Relaxed structures: HfS2 on MoTeSe

In the stack, the two sheets are strained by up to about 3% to share a cell.

The stack (Hf12Mo13S24Se13Te13), relaxed in r2SCAN+rVV10:
75
Lattice="12.4578 0 0 -6.2289 10.7888 0 0 0 23.716" pbc="T T F"
Te 7.187 0.277 7.012
Te 3.833 1.107 7.012
Te 0.479 1.937 7.012
Te 9.583 2.766 7.012
Te 6.229 3.596 7.012
Te 2.875 4.426 7.012
Te -0.479 5.256 7.012
Te 8.624 6.086 7.012
Te 5.271 6.916 7.012
Te 1.917 7.746 7.012
Te -1.438 8.576 7.012
Te -4.792 9.406 7.011
Te 4.312 10.236 7.012
Mo -0.001 0 8.85
Mo 9.103 0.83 8.852
Mo 5.75 1.66 8.853
Mo 2.395 2.49 8.851
Mo -0.96 3.321 8.851
Mo 8.145 4.15 8.852
Mo 4.792 4.978 8.852
Mo 1.437 5.809 8.852
Mo -1.916 6.64 8.851
Mo 7.188 7.469 8.85
Mo 3.833 8.297 8.851
Mo 0.48 9.129 8.852
Mo -2.874 9.96 8.851
Se 3.831 1.11 10.446
Se 0.475 1.937 10.444
Se 9.582 2.765 10.449
Se 8.629 6.088 10.447
Se 5.274 6.914 10.444
Se -1.436 8.578 10.448
Se -4.791 9.408 10.438
Se 4.312 10.232 10.442
Se 7.187 0.275 10.45
Se 6.23 3.597 10.45
Se 2.873 4.426 10.451
Se -0.479 5.258 10.452
Se 1.917 7.744 10.451
S 4.464 0.167 13.828
S 10.693 0.173 13.832
S 1.352 1.968 13.83
S 7.578 1.968 13.824
S -1.765 3.766 13.825
S 4.461 3.765 13.824
S 1.349 5.565 13.822
S 7.574 5.563 13.828
S -1.767 7.359 13.826
S 4.459 7.364 13.83
S -4.882 9.158 13.837
S 1.346 9.16 13.824
Hf 0.31 0.17 15.277
Hf 6.539 0.17 15.278
Hf 3.424 1.968 15.278
Hf 9.654 1.968 15.278
Hf 0.31 3.766 15.277
Hf 6.539 3.767 15.278
Hf -2.804 5.565 15.277
Hf 3.425 5.565 15.277
Hf 0.31 7.362 15.277
Hf 6.539 7.363 15.277
Hf -2.805 9.161 15.277
Hf 3.425 9.161 15.277
S 2.387 0.17 16.733
S 8.615 0.17 16.732
S -0.727 1.969 16.73
S 5.501 1.969 16.729
S 2.386 3.767 16.73
S 8.615 3.766 16.729
S -0.727 5.564 16.733
S 5.501 5.564 16.732
S -3.842 7.362 16.73
S 2.386 7.363 16.73
S -0.728 9.16 16.73
S 5.5 9.161 16.73
